Relaxed surfaces of TaSnIr (F-43m)

Miller indices refer to the conventional cell with roughly a = 6.2 Å. A slab's termination, or an adsorbate's site, needn't be the most stable one. Unless it was free, the lattice is the bulk crystal's, which may come from another functional.

A (111) slab (4 Ir, 4 Sn and 4 Ta atoms), relaxed in r2SCAN+rVV10 with the first 6 atoms held:
12
Lattice="4.367 0 0 -2.1835 3.7819 0 0 0 27.3798" pbc="T T F"
Sn 2.184 1.261 11.016
Ir 0 0 11.907
Ta 0 2.521 12.798
Sn 0 0 14.581
Ir 0 2.521 15.473
Ta 2.184 1.261 16.364
Sn 0 2.521 7.553
Ir 2.184 1.261 8.392
Ta 0 0 9.184
Sn 0 2.521 18.156
Ir 2.184 1.261 19.08
Ta 0 0 19.8

A (110) slab (7 Ir, 7 Sn and 7 Ta atoms), relaxed in r2SCAN+rVV10:
21
Lattice="4.367 0 0 0 6.1759 0 0 0 28.0011" pbc="T T F"
Sn 0 3.279 7.161
Ta 0 0.045 7.596
Ir 2.184 1.521 7.586
Ta 2.184 3.04 9.571
Ir 0 4.634 9.616
Sn 2.184 6.124 9.688
Ir 2.184 1.513 11.827
Sn 0 3.065 11.798
Ta 0 6.152 11.83
Ta 2.184 3.064 14.001
Ir 0 4.608 14.001
Sn 2.184 6.147 14.001
Ir 2.184 1.513 16.174
Sn 0 3.065 16.203
Ta 0 6.152 16.171
Sn 2.184 6.124 18.313
Ta 2.184 3.04 18.43
Ir 0 4.634 18.385
Ta 0 0.045 20.405
Ir 2.184 1.521 20.415
Sn 0 3.279 20.84

A (100) slab (10 Ir, 10 Sn and 10 Ta atoms), relaxed in r2SCAN+rVV10:
30
Lattice="6.1759 0 0 0 6.1759 0 0 0 30.3397" pbc="T T F"
Ir 1.544 4.632 7.749
Sn 3.319 0.231 8.728
Sn 5.945 2.857 8.728
Ta 2.957 3.219 9.152
Ta 0.131 6.045 9.152
Ir 1.544 1.544 10.557
Ir 4.632 4.632 10.557
Ta 3.091 0.002 12.044
Ta 6.173 3.086 12.044
Sn 6.172 0.004 12.117
Sn 3.092 3.084 12.117
Ir 4.632 1.544 13.62
Ir 1.544 4.632 13.623
Ta 0.001 0 15.17
Sn 3.088 0 15.17
Sn 0 3.088 15.17
Ta 3.087 3.088 15.17
Ir 1.544 1.544 16.717
Ir 4.632 4.632 16.72
Sn 3.092 3.092 18.223
Sn 6.172 6.172 18.223
Ta 6.173 3.09 18.295
Ta 3.091 6.174 18.295
Ir 4.632 1.544 19.783
Ir 1.544 4.632 19.783
Ta 0.131 0.131 21.188
Ta 2.957 2.957 21.188
Sn 5.945 3.319 21.611
Sn 3.319 5.945 21.611
Ir 1.544 1.544 22.59

A (331) slab (10 Ir, 10 Sn and 10 Ta atoms), relaxed in r2SCAN+rVV10 with the first 12 atoms held:
30
Lattice="4.367 0 0 2.1835 9.5177 0 0 0 28.3601" pbc="T T F"
Sn 4.367 4.007 11.701
Ir 2.184 2.505 12.055
Ta 4.367 1.002 12.409
Sn 2.184 7.514 13.117
Ir 4.367 6.011 13.472
Ta 2.184 4.508 13.826
Sn 2.184 1.503 14.534
Ir 0 0 14.888
Ta 4.367 8.015 15.243
Sn 4.367 5.009 15.951
Ir 2.184 3.507 16.305
Ta 4.367 2.004 16.66
Sn 4.368 2.88 7.543
Ir 2.184 1.403 7.96
Ta 2.184 9.458 8.289
Sn 2.184 6.536 8.653
Ir 4.368 4.984 9.251
Ta 2.184 3.523 9.488
Sn 2.183 0.471 10.372
Ir 2.183 8.506 10.633
Ta 4.367 6.974 10.949
Sn 2.183 8.538 17.385
Ir 4.367 7.046 17.729
Ta 2.183 5.529 18.075
Sn 2.184 2.434 18.746
Ir 4.367 1 19.192
Ta 4.367 9.004 19.45
Ir 2.184 4.498 20.366
Sn 4.367 6.243 20.441
Ta 4.367 3.156 20.676
